Relaxed crystal structures

NaRh2O4 (Pnma), relaxed in PBEsol:
{"group": "Pnma", "cell": {"a": 8.911, "b": 3.048, "c": 10.704}, "sites": [["Na", "4c", 0.2365, 0.25, 0.1565], ["Rh", "4c", 0.0565, 0.25, 0.3835], ["Rh", "4c", 0.0871, 0.25, 0.8968], ["O", "4c", 0.0823, 0.25, 0.5694], ["O", "4c", 0.3039, 0.25, 0.84], ["O", "4c", 0.3843, 0.25, 0.5198], ["O", "4c", 0.466, 0.25, 0.2869]]}

Na3CdRh8O16 (Pm), relaxed in r2SCAN:
{"group": "Pm", "cell": {"a": 9.01, "b": 3.057, "c": 10.753, "beta": 90.16}, "sites": [["Na", "1a", 0, 0, 0], ["Na", "1a", 0.5003, 0, 0.1852], ["Na", "1b", 0.5269, 0.5, 0.686], ["Cd", "1b", 0.0259, 0.5, 0.5037], ["Rh", "1a", 0.3183, 0, 0.9607], ["Rh", "1a", 0.3533, 0, 0.4418], ["Rh", "1a", 0.8179, 0, 0.2248], ["Rh", "1a", 0.8494, 0, 0.7447], ["Rh", "1b", 0.1759, 0.5, 0.2389], ["Rh", "1b", 0.2111, 0.5, 0.7281], ["Rh", "1b", 0.6745, 0.5, 0.9465], ["Rh", "1b", 0.7044, 0.5, 0.4588], ["O", "1a", 0.0649, 0, 0.6778], ["O", "1a", 0.1456, 0, 0.3672], ["O", "1a", 0.2296, 0, 0.1307], ["O", "1a", 0.347, 0, 0.7752], ["O", "1a", 0.567, 0, 0.5031], ["O", "1a", 0.6453, 0, 0.8231], ["O", "1a", 0.7279, 0, 0.0556], ["O", "1a", 0.85, 0, 0.4129], ["O", "1b", 0.1794, 0.5, 0.9142], ["O", "1b", 0.292, 0.5, 0.5516], ["O", "1b", 0.3803, 0.5, 0.3185], ["O", "1b", 0.4588, 0.5, 0.005], ["O", "1b", 0.6799, 0.5, 0.2724], ["O", "1b", 0.8042, 0.5, 0.6291], ["O", "1b", 0.8767, 0.5, 0.8677], ["O", "1b", 0.9584, 0.5, 0.1801]]}
